Relaxed surfaces of COAl2 (I-42d)

Miller indices refer to the conventional cell with roughly a = 4.5 Å, c = 8.9 Å. A slab's termination, or an adsorbate's site, needn't be the most stable one. Unless it was free, the lattice is the bulk crystal's, which may come from another functional.

A (213) slab (28 Al, 14 C and 14 O atoms), relaxed in r2SCAN with the first 20 atoms held:
56
Lattice="5.5499 0 0 1.7541 9.7095 0 0 0 25.2856" pbc="T T F"
Al 2.828 3.958 10.673
C 3.796 2.322 10.863
Al 5.641 5.476 11.034
C 1.021 3.826 11.277
Al 2.866 7.045 11.467
O 3.796 5.33 11.692
Al 5.603 8.534 11.935
O 6.571 6.834 12.107
Al 1.074 0.264 12.332
C 3.796 8.338 12.521
Al 3.887 1.783 12.693
C 4.817 0.132 12.936
Al 1.112 3.352 13.125
O 2.042 1.636 13.35
Al 3.849 4.841 13.594
O 4.817 3.14 13.765
Al 6.624 6.28 13.99
C 2.042 4.644 14.18
Al 3.887 7.799 14.351
C 4.817 6.148 14.594
Al 1.963 0.038 7.109
O 4.619 8.319 7.276
C 0.129 0.158 7.478
Al 4.628 1.685 7.456
Al 1.702 3.227 7.736
C 2.763 1.656 7.826
Al 4.742 4.558 8.124
O 5.585 2.931 8.583
O 2.796 4.526 8.672
Al 1.812 6.142 8.791
Al 4.585 7.64 8.865
C 5.511 5.962 9.142
Al 1.803 9.154 9.281
C 2.773 7.521 9.591
Al 2.866 1.047 9.775
O 5.554 9.051 9.974
O 1.054 0.816 10.424
Al 5.624 2.458 10.385
Al 6.545 9.309 14.781
O 2.046 7.661 15.014
Al 1.999 1.107 15.145
O 4.724 9.241 15.164
Al 4.789 2.562 15.833
C 0.196 0.892 15.863
Al 2.036 4.084 16.095
C 2.917 2.322 16.398
O 5.742 3.946 16.484
Al 4.879 5.547 16.458
O 3.083 5.47 16.91
Al 2.286 7.092 16.977
C 5.994 6.799 17.466
Al 0.026 0.079 17.557
Al 2.657 0.791 17.58
C 3.272 8.718 17.938
Al 4.993 8.101 18.341
O 4.05 0.058 18.441
